Relaxed structures from a DFT study of interstitial Al at the Frank partial of interstitial type in Si (Fd-3m)

They can include metastable forms and reference structures, such as a clean host or a free molecule. Learned potentials proposed many of the starting structures, and made any amorphous part.

The defect in the dipole's cell (AlSi624, net moment 1 μB), relaxed in r2SCAN:
625
Lattice="20.0514 -20.3168 -0.0005 20.2121 20.3168 -0.0013 0 0 15.3992" pbc="T T T"
Si 25.355 -12.415 0.025
Si 18.65 -9.764 0.019
Si 14.124 -9.152 0.001
Si 20.897 -9.024 0.042
Si 14.138 -6.763 0.041
Si 25.559 6.847 0.044
Si 18.803 9.016 0.037
Si 25.576 9.228 0.004
Si 21.049 9.771 0.012
Si 14.338 12.383 0.031
Si 25.37 -10.077 0.066
Si 27.656 -9.558 0.114
Si 27.656 -7.184 0.136
Si 20.919 -6.674 0.083
Si 23.198 -5.998 0.107
Si 16.373 -5.898 0.069
Si 23.238 -3.623 0.145
Si 16.385 -3.519 0.12
Si 11.801 -2.807 0.121
Si 18.663 -2.744 0.133
Si 21.056 2.745 0.117
Si 23.341 3.526 0.091
Si 16.461 3.597 0.139
Si 23.344 5.916 0.052
Si 16.504 5.972 0.1
Si 9.781 6.544 0.136
Si 18.782 6.664 0.075
Si 12.048 7.12 0.124
Si 12.046 9.497 0.113
Si 14.327 10.04 0.064
Si 29.939 -6.67 0.178
Si 25.524 -2.932 0.176
Si 18.713 -0.371 0.196
Si 20.987 0.371 0.197
Si 14.173 2.885 0.169
Si 9.759 4.15 0.179
Si 29.962 -4.311 0.26
Si 25.509 -0.515 0.29
Si 14.179 0.467 0.282
Si 11.916 -0.297 0.428
Si 27.785 0.17 0.469
Si 8.289 -1.333 1.47
Si 31.345 1.331 1.487
Si 6.001 -1.133 1.594
Si 33.639 1.142 1.609
Si 33.723 -1.122 1.679
Si 5.941 1.127 1.651
Si 3.829 1.951 1.739
Si 37.782 1.978 1.733
Si 22.069 18.355 1.729
Si 19.719 -19.149 1.75
Si 17.557 -15.997 1.837
Si 6.379 -4.752 1.839
Si 8.499 -3.625 1.839
Si 35.832 -1.953 1.751
Si 31.183 3.645 1.814
Si 33.301 4.786 1.83
Si 22.119 16.015 1.83
Si 19.92 19.158 1.752
Si 24.115 -16.069 1.87
Si 19.753 -15.209 1.855
Si 26.443 -13.268 1.949
Si 13.081 -13.202 1.859
Si 19.754 -12.879 1.898
Si 15.265 -12.229 1.884
Si 21.989 -12.156 1.921
Si 15.275 -9.872 1.922
Si 10.813 -9.561 1.883
Si 17.503 -9.021 1.947
Si 10.858 -7.183 1.883
Si 33.333 -4.753 1.916
Si 35.623 -4.255 1.88
Si 26.77 3.558 1.927
Si 6.36 4.727 1.901
Si 26.743 6.028 1.922
Si 28.849 7.221 1.864
Si 22.199 9.032 1.939
Si 28.893 9.604 1.877
Si 24.417 9.915 1.922
Si 17.704 12.149 1.921
Si 24.424 12.268 1.886
Si 19.936 12.883 1.895
Si 26.608 13.242 1.863
Si 19.928 15.215 1.854
Si 28.745 -10.469 2.042
Si 22.01 -9.822 1.964
Si 24.286 -9.203 1.991
Si 24.308 -6.841 2.029
Si 17.52 -6.66 1.989
Si 12.98 -6.026 1.969
Si 19.783 -5.891 2.011
Si 12.969 -3.591 2.035
Si 24.495 2.729 2.018
Si 19.899 3.524 2.04
Si 19.926 5.889 2.002
Si 22.188 6.666 1.975
Si 15.395 6.815 2.023
Si 8.696 7.473 2.048
Si 15.415 9.178 1.99
Si 17.688 9.813 1.96
Si 13.256 13.236 1.96
Si 31.017 -7.561 2.083
Si 26.589 -6.233 2.058
Si 26.622 -3.827 2.096
Si 19.815 -3.527 2.053
Si 22.103 -2.802 2.072
Si 15.231 -2.738 2.052
Si 22.128 -0.424 2.127
Si 17.575 0.416 2.127
Si 17.608 2.792 2.065
Si 10.796 3.146 2.138
Si 13.077 3.786 2.085
Si 13.116 6.189 2.052
Si 10.967 10.391 2.055
Si 28.907 -3.221 2.172
Si 15.308 -0.345 2.18
Si 24.394 0.333 2.179
Si 10.876 0.712 2.429
Si 28.818 -0.787 2.474
Si 8.818 -0.066 3.333
Si 30.85 0.064 3.364
Si 5.019 -1.916 3.541
Si 32.526 -1.596 3.6
Si 2.861 -1.157 3.647
Si 7.141 1.593 3.572
Si 34.623 1.935 3.555
Si 20.735 -18.346 3.681
Si 36.826 -1.146 3.675
Si 2.823 1.154 3.663
Si 36.781 1.168 3.652
Si 34.503 4.23 3.746
Si 18.913 18.353 3.685
Si 20.828 -16.006 3.775
Si 23.046 -15.272 3.798
Si 16.461 -15.23 3.764
Si 23.079 -12.96 3.842
Si 16.431 -12.907 3.804
Si 18.644 -12.104 3.825
Si 11.957 -10.223 3.808
Si 14.119 -9.161 3.849
Si 9.707 -6.53 3.796
Si 5.171 -4.203 3.752
Si 9.725 -4.141 3.785
Si 32.245 -3.887 3.833
Si 7.445 3.873 3.822
Si 29.967 4.168 3.764
Si 29.991 6.564 3.783
Si 32.124 7.729 3.785
Si 25.587 9.179 3.83
Si 27.743 10.26 3.8
Si 21.047 12.113 3.822
Si 27.784 12.626 3.785
Si 23.251 12.943 3.799
Si 16.616 12.95 3.847
Si 16.642 15.265 3.806
Si 23.213 15.259 3.762
Si 18.854 16.01 3.777
Si 25.359 -12.408 3.873
Si 25.375 -10.066 3.914
Si 18.651 -9.763 3.868
Si 20.899 -9.019 3.891
Si 14.136 -6.769 3.89
Si 20.924 -6.668 3.932
Si 16.371 -5.901 3.917
Si 27.905 2.809 3.913
Si 23.338 3.521 3.942
Si 23.345 5.904 3.898
Si 18.781 6.663 3.924
Si 25.583 6.775 3.853
Si 18.801 9.016 3.887
Si 21.047 9.77 3.86
Si 14.328 10.04 3.916
Si 14.341 12.384 3.884
Si 27.661 -9.543 3.96
Si 27.658 -7.162 3.981
Si 29.926 -6.596 4.005
Si 23.204 -5.985 3.955
Si 23.247 -3.609 3.995
Si 16.386 -3.522 3.969
Si 25.533 -2.904 4.027
Si 11.8 -2.81 3.969
Si 18.665 -2.745 3.981
Si 18.716 -0.372 4.043
Si 20.992 0.369 4.043
Si 21.054 2.743 3.967
Si 14.174 2.884 4.019
Si 16.462 3.595 3.988
Si 9.759 4.149 4.029
Si 16.503 5.971 3.95
Si 9.782 6.542 3.987
Si 12.05 7.112 3.978
Si 12.05 9.485 3.97
Si 29.94 -4.2 4.063
Si 25.523 -0.48 4.135
Si 14.178 0.466 4.132
Si 11.915 -0.299 4.278
Si 27.783 0.282 4.299
Si 8.288 -1.333 5.317
Si 31.363 1.349 5.35
Si 6 -1.133 5.444
Si 33.716 -1.117 5.533
Si 5.938 1.127 5.503
Si 33.652 1.146 5.466
Si 19.723 -19.148 5.604
Si 35.826 -1.949 5.601
Si 3.825 1.951 5.59
Si 37.786 1.977 5.589
Si 22.069 18.355 5.584
Si 19.92 19.158 5.607
Si 24.115 -16.069 5.72
Si 17.557 -15.997 5.682
Si 19.752 -15.208 5.702
Si 13.083 -13.2 5.706
Si 19.756 -12.878 5.745
Si 15.266 -12.228 5.731
Si 10.811 -9.562 5.73
Si 10.856 -7.184 5.73
Si 6.379 -4.753 5.682
Si 35.62 -4.252 5.727
Si 8.499 -3.625 5.684
Si 31.186 3.656 5.672
Si 6.361 4.728 5.75
Si 33.304 4.79 5.679
Si 28.844 7.226 5.716
Si 28.889 9.607 5.724
Si 24.418 9.912 5.74
Si 24.425 12.266 5.716
Si 19.937 12.883 5.746
Si 26.608 13.241 5.701
Si 19.93 15.215 5.706
Si 22.12 16.016 5.685
Si 26.443 -13.266 5.797
Si 21.99 -12.154 5.769
Si 15.276 -9.871 5.77
Si 22.013 -9.819 5.812
Si 24.288 -9.197 5.839
Si 17.504 -9.02 5.795
Si 17.522 -6.659 5.838
Si 12.98 -6.027 5.816
Si 33.328 -4.742 5.761
Si 26.741 3.605 5.834
Si 19.927 5.888 5.849
Si 26.726 6.055 5.794
Si 22.189 6.665 5.82
Si 22.199 9.031 5.783
Si 15.416 9.178 5.841
Si 17.689 9.812 5.811
Si 17.706 12.148 5.774
Si 13.253 13.246 5.806
Si 28.745 -10.463 5.888
Si 31.008 -7.533 5.905
Si 24.31 -6.834 5.877
Si 26.591 -6.221 5.906
Si 19.784 -5.889 5.859
Si 26.626 -3.812 5.944
Si 12.969 -3.592 5.883
Si 19.817 -3.525 5.902
Si 22.105 -2.798 5.923
Si 15.231 -2.739 5.9
Si 24.482 2.741 5.883
Si 17.609 2.791 5.915
Si 19.9 3.523 5.89
Si 13.078 3.784 5.936
Si 13.117 6.186 5.904
Si 15.396 6.814 5.873
Si 8.697 7.477 5.896
Si 10.963 10.41 5.89
Si 28.903 -3.171 6.015
Si 22.131 -0.42 5.977
Si 15.31 -0.345 6.029
Si 24.396 0.342 6.031
Si 17.579 0.415 5.976
Si 10.796 3.145 5.987
Si 28.803 -0.722 6.323
Si 10.876 0.712 6.277
Si 8.818 -0.068 7.181
Si 30.843 0.092 7.228
Si 5.022 -1.921 7.391
Si 7.142 1.593 7.421
Si 34.623 1.942 7.414
Si 20.734 -18.348 7.536
Si 32.509 -1.586 7.452
Si 2.865 -1.157 7.499
Si 36.819 -1.145 7.527
Si 2.824 1.154 7.516
Si 36.778 1.169 7.506
Si 18.907 18.353 7.537
Si 20.827 -16.007 7.623
Si 23.044 -15.273 7.646
Si 16.468 -15.226 7.611
Si 16.437 -12.903 7.65
Si 7.57 -7.674 7.63
Si 9.708 -6.52 7.641
Si 5.175 -4.209 7.601
Si 9.725 -4.135 7.631
Si 29.971 4.191 7.618
Si 34.511 4.239 7.595
Si 29.995 6.585 7.634
Si 32.131 7.739 7.631
Si 27.739 10.285 7.64
Si 23.261 12.928 7.646
Si 23.219 15.248 7.611
Si 18.851 16.01 7.627
Si 23.077 -12.961 7.691
Si 25.357 -12.41 7.721
Si 18.648 -12.102 7.672
Si 11.959 -10.214 7.657
Si 18.652 -9.762 7.715
Si 14.121 -9.156 7.697
Si 20.9 -9.019 7.739
Si 14.137 -6.766 7.738
Si 32.242 -3.881 7.682
Si 7.445 3.874 7.671
Si 25.549 6.856 7.682
Si 18.804 9.016 7.737
Si 25.571 9.232 7.665
Si 21.051 9.77 7.708
Si 21.051 12.112 7.672
Si 14.338 12.387 7.73
Si 16.614 12.953 7.697
Si 16.638 15.268 7.655
Si 25.373 -10.069 7.761
Si 27.659 -9.546 7.807
Si 27.655 -7.167 7.825
Si 20.924 -6.669 7.78
Si 29.923 -6.603 7.837
Si 23.203 -5.987 7.804
Si 16.372 -5.899 7.765
Si 23.245 -3.611 7.845
Si 16.385 -3.52 7.817
Si 11.801 -2.807 7.817
Si 18.664 -2.744 7.83
Si 21.052 2.745 7.822
Si 27.905 2.834 7.781
Si 23.332 3.528 7.805
Si 16.461 3.596 7.837
Si 23.338 5.918 7.751
Si 16.505 5.971 7.799
Si 9.781 6.545 7.835
Si 18.784 6.664 7.773
Si 12.048 7.12 7.824
Si 12.046 9.498 7.81
Si 14.326 10.043 7.763
Si 29.939 -4.216 7.885
Si 25.532 -2.909 7.878
Si 18.72 -0.371 7.895
Si 20.998 0.369 7.898
Si 14.174 2.884 7.868
Si 9.759 4.151 7.878
Si 25.515 -0.483 7.989
Si 14.179 0.466 7.981
Si 11.916 -0.297 8.126
Si 27.761 0.29 8.182
Si 8.29 -1.334 9.168
Si 31.344 1.38 9.226
Si 6.002 -1.135 9.293
Si 33.633 1.156 9.317
Si 33.699 -1.108 9.385
Si 5.941 1.125 9.351
Si 3.83 1.951 9.439
Si 37.778 1.977 9.446
Si 22.071 18.351 9.432
Si 19.717 -19.149 9.458
Si 17.558 -15.997 9.531
Si 6.381 -4.756 9.535
Si 8.501 -3.627 9.536
Si 35.812 -1.944 9.453
Si 31.195 3.706 9.529
Si 33.32 4.81 9.525
Si 22.122 16.01 9.532
Si 19.921 19.157 9.455
Si 24.114 -16.068 9.569
Si 19.753 -15.21 9.551
Si 26.442 -13.266 9.646
Si 13.098 -13.178 9.551
Si 19.752 -12.88 9.595
Si 15.279 -12.219 9.577
Si 21.987 -12.159 9.618
Si 15.28 -9.861 9.618
Si 10.815 -9.541 9.577
Si 17.508 -9.018 9.642
Si 10.856 -7.169 9.576
Si 33.325 -4.743 9.608
Si 35.616 -4.249 9.576
Si 26.688 3.748 9.589
Si 6.36 4.728 9.599
Si 26.698 6.149 9.599
Si 28.848 7.274 9.557
Si 22.199 9.036 9.636
Si 28.885 9.64 9.564
Si 24.421 9.91 9.605
Si 17.706 12.15 9.623
Si 24.428 12.264 9.576
Si 19.938 12.882 9.595
Si 26.612 13.238 9.555
Si 19.929 15.214 9.555
Si 28.743 -10.463 9.736
Si 22.007 -9.826 9.661
Si 24.284 -9.208 9.687
Si 31.006 -7.532 9.748
Si 24.302 -6.848 9.725
Si 17.522 -6.656 9.686
Si 12.983 -6.018 9.665
Si 19.783 -5.891 9.708
Si 12.97 -3.587 9.732
Si 15.233 -2.736 9.75
Si 24.487 2.747 9.745
Si 19.894 3.526 9.741
Si 19.925 5.891 9.701
Si 22.186 6.673 9.674
Si 15.396 6.816 9.722
Si 8.696 7.477 9.745
Si 15.416 9.179 9.688
Si 17.689 9.813 9.66
Si 10.961 10.412 9.737
Si 13.251 13.245 9.654
Si 26.584 -6.24 9.754
Si 26.619 -3.838 9.79
Si 19.814 -3.525 9.75
Si 28.913 -3.232 9.837
Si 22.102 -2.806 9.773
Si 22.139 -0.422 9.834
Si 17.578 0.417 9.825
Si 17.605 2.793 9.765
Si 10.796 3.147 9.837
Si 13.077 3.787 9.784
Si 13.117 6.191 9.75
Si 15.31 -0.343 9.878
Si 24.413 0.331 9.897
Si 10.877 0.712 10.127
Si 28.789 -0.829 10.169
Si 8.82 -0.068 11.031
Si 30.803 0.053 11.05
Si 5.024 -1.922 11.241
Si 32.495 -1.598 11.304
Si 2.867 -1.159 11.346
Si 7.144 1.593 11.271
Si 34.603 1.947 11.266
Si 20.74 -18.348 11.383
Si 36.817 -1.143 11.373
Si 2.828 1.152 11.363
Si 36.763 1.17 11.363
Si 34.514 4.243 11.443
Si 18.907 18.354 11.384
Si 20.825 -16.007 11.474
Si 23.043 -15.273 11.497
Si 16.47 -15.228 11.461
Si 23.075 -12.962 11.542
Si 16.43 -12.906 11.503
Si 18.641 -12.11 11.523
Si 11.991 -10.139 11.507
Si 14.147 -9.118 11.548
Si 9.71 -6.524 11.496
Si 5.176 -4.209 11.452
Si 9.726 -4.138 11.484
Si 32.241 -3.895 11.535
Si 27.956 3.545 11.512
Si 7.445 3.874 11.521
Si 30.088 4.486 11.461
Si 30.082 6.793 11.479
Si 32.201 7.847 11.481
Si 25.58 9.213 11.534
Si 27.744 10.275 11.503
Si 21.051 12.113 11.523
Si 27.785 12.636 11.486
Si 23.26 12.93 11.5
Si 16.613 12.955 11.545
Si 23.22 15.249 11.462
Si 16.635 15.272 11.504
Si 18.85 16.01 11.476
Si 25.356 -12.412 11.572
Si 25.37 -10.072 11.612
Si 18.641 -9.773 11.566
Si 20.886 -9.04 11.59
Si 14.149 -6.74 11.589
Si 20.901 -6.696 11.631
Si 16.382 -5.886 11.616
Si 23.321 3.539 11.648
Si 23.338 5.923 11.602
Si 16.504 5.972 11.649
Si 18.782 6.665 11.624
Si 25.562 6.826 11.56
Si 18.804 9.016 11.587
Si 21.05 9.772 11.561
Si 14.327 10.041 11.612
Si 14.338 12.385 11.577
Si 27.657 -9.552 11.659
Si 27.652 -7.174 11.677
Si 29.923 -6.618 11.691
Si 23.173 -6.037 11.656
Si 29.94 -4.237 11.741
Si 23.196 -3.679 11.695
Si 16.391 -3.511 11.669
Si 25.466 -3.014 11.727
Si 11.802 -2.808 11.669
Si 18.669 -2.739 11.681
Si 18.719 -0.368 11.744
Si 20.994 0.373 11.745
Si 21.046 2.746 11.669
Si 14.173 2.886 11.718
Si 16.461 3.597 11.688
Si 9.759 4.151 11.728
Si 9.781 6.545 11.685
Si 12.048 7.121 11.672
Si 12.045 9.498 11.658
Si 14.179 0.467 11.831
Si 25.406 -0.637 11.869
Si 11.916 -0.297 11.976
Si 27.69 -0.372 12.165
Al 28.701 1.708 12.791
Si 8.29 -1.335 13.019
Si 6.002 -1.135 13.144
Si 31.26 1.375 13.069
Si 33.686 -1.114 13.232
Si 5.942 1.125 13.201
Si 33.6 1.154 13.163
Si 19.724 -19.15 13.303
Si 35.808 -1.937 13.297
Si 3.83 1.951 13.288
Si 37.788 1.977 13.289
Si 22.072 18.351 13.281
Si 19.924 19.157 13.302
Si 24.114 -16.069 13.419
Si 17.555 -15.998 13.384
Si 19.75 -15.212 13.404
Si 13.104 -13.159 13.409
Si 19.749 -12.883 13.446
Si 15.284 -12.21 13.435
Si 10.818 -9.539 13.436
Si 10.858 -7.168 13.435
Si 6.381 -4.756 13.386
Si 35.614 -4.244 13.427
Si 8.501 -3.627 13.387
Si 31.22 3.735 13.36
Si 6.36 4.728 13.449
Si 33.342 4.833 13.377
Si 28.859 7.281 13.424
Si 28.889 9.645 13.438
Si 24.429 12.261 13.429
Si 19.937 12.883 13.445
Si 26.613 13.237 13.409
Si 19.929 15.215 13.404
Si 22.122 16.011 13.382
Si 26.442 -13.267 13.496
Si 21.984 -12.163 13.47
Si 15.284 -9.855 13.472
Si 22.002 -9.831 13.513
Si 24.278 -9.219 13.542
Si 17.51 -9.014 13.497
Si 17.523 -6.654 13.539
Si 12.984 -6.017 13.519
Si 33.327 -4.754 13.46
Si 26.706 3.77 13.534
Si 26.709 6.161 13.519
Si 22.187 6.672 13.527
Si 22.2 9.035 13.489
Si 15.415 9.179 13.538
Si 17.688 9.813 13.51
Si 24.423 9.907 13.463
Si 17.705 12.149 13.471
Si 13.254 13.236 13.504
Si 28.743 -10.466 13.588
Si 31.009 -7.54 13.605
Si 24.294 -6.863 13.58
Si 26.576 -6.265 13.612
Si 19.783 -5.89 13.561
Si 12.971 -3.586 13.585
Si 19.814 -3.525 13.604
Si 22.101 -2.804 13.623
Si 15.233 -2.735 13.601
Si 17.606 2.794 13.616
Si 24.498 2.756 13.558
Si 19.895 3.526 13.592
Si 13.077 3.787 13.634
Si 19.926 5.89 13.551
Si 13.116 6.191 13.6
Si 15.395 6.816 13.572
Si 8.696 7.475 13.595
Si 10.962 10.406 13.589
Si 26.604 -3.871 13.65
Si 22.124 -0.418 13.683
Si 15.31 -0.343 13.728
Si 24.391 0.339 13.743
Si 17.577 0.418 13.675
Si 10.796 3.147 13.687
Si 28.924 -3.4 13.777
Si 10.876 0.712 13.977
Si 28.813 -1.073 14.145
Si 8.819 -0.068 14.882
Si 30.817 0.014 14.913
Si 5.023 -1.922 15.09
Si 7.144 1.593 15.121
Si 34.606 1.947 15.101
Si 20.74 -18.348 15.231
Si 32.516 -1.618 15.163
Si 2.866 -1.158 15.195
Si 36.819 -1.144 15.22
Si 2.828 1.153 15.212
Si 36.767 1.17 15.196
Si 18.908 18.355 15.23
Si 20.825 -16.008 15.325
Si 23.043 -15.275 15.348
Si 16.469 -15.227 15.317
Si 7.572 -7.674 15.345
Si 5.175 -4.209 15.302
Si 9.726 -4.135 15.337
Si 27.976 2.769 15.346
Si 29.984 4.205 15.303
Si 34.512 4.242 15.3
Si 30.009 6.593 15.328
Si 32.137 7.748 15.335
Si 23.219 15.249 15.313
Si 18.85 16.011 15.325
Si 23.075 -12.964 15.393
Si 16.434 -12.904 15.357
Si 18.646 -12.104 15.377
Si 11.964 -10.209 15.359
Si 9.709 -6.521 15.351
Si 32.247 -3.912 15.389
Si 7.445 3.874 15.371
Si 27.741 10.285 15.365
Si 21.05 12.113 15.373
Si 23.259 12.929 15.352
Si 16.613 12.953 15.393
Si 16.636 15.269 15.351
